Relaxed crystal structures

TiPtSn (F-43m), relaxed in PBE:
{"group": "F-43m", "cell": {"a": 6.23}, "sites": [["Ti", "4a", 0, 0, 0], ["Pt", "4c", 0.25, 0.25, 0.25], ["Sn", "4b", 0.5, 0.5, 0.5]]}

TiPtSi (Pnma), relaxed in PBE:
{"group": "Pnma", "cell": {"a": 6.372, "b": 3.816, "c": 7.399}, "sites": [["Ti", "4c", 0.0274, 0.25, 0.6743], ["Pt", "4c", 0.1485, 0.25, 0.0651], ["Si", "4c", 0.7571, 0.25, 0.124]]}

Ru2TiSn (Fm-3m), relaxed in PBE:
{"group": "Fm-3m", "cell": {"a": 6.294}, "sites": [["Ti", "4a", 0, 0, 0], ["Ru", "8c", 0.25, 0.25, 0.25], ["Sn", "4b", 0.5, 0.5, 0.5]]}

Ti3PtB4 (Pmmm), relaxed in PBE:
{"group": "Pmmm", "cell": {"a": 3.038, "b": 3.32, "c": 8.216}, "sites": [["Pt", "1a", 0, 0, 0], ["Ti", "2t", 0.5, 0.5, 0.197], ["Ti", "1g", 0, 0.5, 0.5], ["B", "2q", 0, 0, 0.2835], ["B", "2s", 0.5, 0, 0.3932]]}

TiMo8Pt (P4mm), relaxed in PBE:
{"group": "P4mm", "cell": {"a": 3.172, "c": 15.718}, "sites": [["Pt", "1a", 0, 0, 0], ["Ti", "1b", 0.5, 0.5, 0.094], ["Mo", "1a", 0, 0, 0.1949], ["Mo", "1b", 0.5, 0.5, 0.291], ["Mo", "1a", 0, 0, 0.3952], ["Mo", "1b", 0.5, 0.5, 0.492], ["Mo", "1a", 0, 0, 0.5955], ["Mo", "1b", 0.5, 0.5, 0.6925], ["Mo", "1a", 0, 0, 0.796], ["Mo", "1b", 0.5, 0.5, 0.887]]}

TiMo8Pt (Pmma), relaxed in PBE:
{"group": "Pmma", "cell": {"a": 4.447, "b": 3.19, "c": 22.267}, "sites": [["Ti", "2e", 0.25, 0, 0.0518], ["Pt", "2f", 0.25, 0.5, 0.9533], ["Mo", "2e", 0.25, 0, 0.8468], ["Mo", "2f", 0.25, 0.5, 0.1486], ["Mo", "2e", 0.25, 0, 0.2491], ["Mo", "2f", 0.25, 0.5, 0.7504], ["Mo", "2e", 0.25, 0, 0.6506], ["Mo", "2f", 0.25, 0.5, 0.3499], ["Mo", "2e", 0.25, 0, 0.4499], ["Mo", "2f", 0.25, 0.5, 0.5499]]}

TiMo8Pt (P2/m), no spin, relaxed in PBE:
{"group": "P2/m", "cell": {"a": 4.465, "b": 3.169, "c": 22.349, "beta": 88.3}, "sites": [["Ti", "2m", 0.2973, 0, 0.0486], ["Pt", "2n", 0.1899, 0.5, 0.9479], ["Mo", "2m", 0.1969, 0, 0.8466], ["Mo", "2n", 0.3034, 0.5, 0.1495], ["Mo", "2m", 0.2873, 0, 0.2495], ["Mo", "2n", 0.2125, 0.5, 0.7494], ["Mo", "2m", 0.2277, 0, 0.6502], ["Mo", "2n", 0.2725, 0.5, 0.3503], ["Mo", "2m", 0.2573, 0, 0.45], ["Mo", "2n", 0.2427, 0.5, 0.5497]]}

Ti7Pt2B10 (Cmmm), relaxed in PBE:
{"group": "Cmmm", "cell": {"a": 3.036, "b": 38.15, "c": 3.306}, "sites": [["Ti", "2d", 0, 0, 0.5], ["Ti", "4j", 0, 0.4347, 0.5], ["Ti", "4j", 0, 0.35, 0.5], ["Ti", "4j", 0, 0.2159, 0.5], ["Pt", "4i", 0, 0.1079, 0], ["B", "4i", 0, 0.477, 0], ["B", "4i", 0, 0.0467, 0], ["B", "4i", 0, 0.1692, 0], ["B", "4i", 0, 0.3073, 0], ["B", "4i", 0, 0.2614, 0]]}

Ti3PtB4 (P-6m2), no spin, relaxed in PBE:
{"group": "P-6m2", "cell": {"a": 3.009, "c": 10.734}, "sites": [["Pt", "1c", "1/3", "2/3", 0], ["Ti", "2g", 0, 0, 0.2011], ["Ti", "1b", 0, 0, 0.5], ["B", "2h", "1/3", "2/3", 0.3489], ["B", "2i", "2/3", "1/3", 0.3475]]}
